Tetragonal BaLaHf2O5 from first principles

This crystal was built from BaLaTi2O5 (P4/mmm; itself a constructed crystal) by replacing Ti by Hf.

Method
Structure relaxed by r2SCAN in our DFT code. Relaxed separately: PBEsol (our DFT code).

Computing times, on virtual CPUs of a shared AMD EPYC server
Method | k-points | One run
r2SCAN (our DFT code) | 8×8×4 | 61 s on 1 CPU
PBEsol (our DFT code) | 8×8×4 | 46 s on 1 CPU
r2SCAN+D3(BJ)-ATM (our DFT code) | 8×8×4 | 35 s on 1 CPU
MS1 (VASP) | 8×8×4 | not given
HSE06 (our DFT code) | 8×8×4 | 1.7 min on 6 CPUs
One run is the wall time to compute the 9-atom cell from scratch, at fixed geometry with those k-points, plus any analysis of its bands, orbitals and charges, which differs between methods.

The resistivity is only the part that phonons cause in a perfect, ordered crystal, by the Boltzmann equation with harmonic phonons and no thermal expansion. In tests, half of 74 compounds measured 1.1 to 2 times r2SCAN's value, or 1.2 to 2.1 times PBEsol's, in part from their defects. A quarter measured more, carbides often several times as much, and a few about a third less than was computed. Oxides are less sure: in IrO₂, both functionals give only about a quarter of a clean crystal's value. Spin-orbit coupling is left out, and can matter with Hf: in tests with Ta, W, Re, Ir and Pt, leaving it out put the resistivity 4 to 36% low. The mean over directions is the inverse of the mean conductivity, and is near a polycrystal's value.

Structure
The crystal is tetragonal (P4/mmm). Its primitive cell in POSCAR format:
BaLaHf2O5
1.0
4.1686 0 0
0 4.1686 0
0 0 7.8049
O Hf Ba La
5 2 1 1
Direct
0.5 0.5 0
0 0.5 0.2713
0 0.5 0.7287
0.5 0 0.2713
0.5 0 0.7287
0.5 0.5 0.2741
0.5 0.5 0.7259
0 0 0
0 0 0.5

Properties
Property | Method and value
Formation energy (eV/atom) | r2SCAN gives −3.298, PBEsol gives −3.103
Volume per atom (Å³) | r2SCAN gives 15.07, PBEsol gives 14.76
Resistivity from phonons at 300 K (mean over directions), in μΩ cm | r2SCAN gives 84.7, PBEsol gives 82.4
Bulk modulus (GPa) | PBEsol gives 153

It has no band gap in r2SCAN. It has none in HSE06 either.

Stability
At 0 K, r2SCAN finds no imaginary vibration in a supercell of 162 atoms.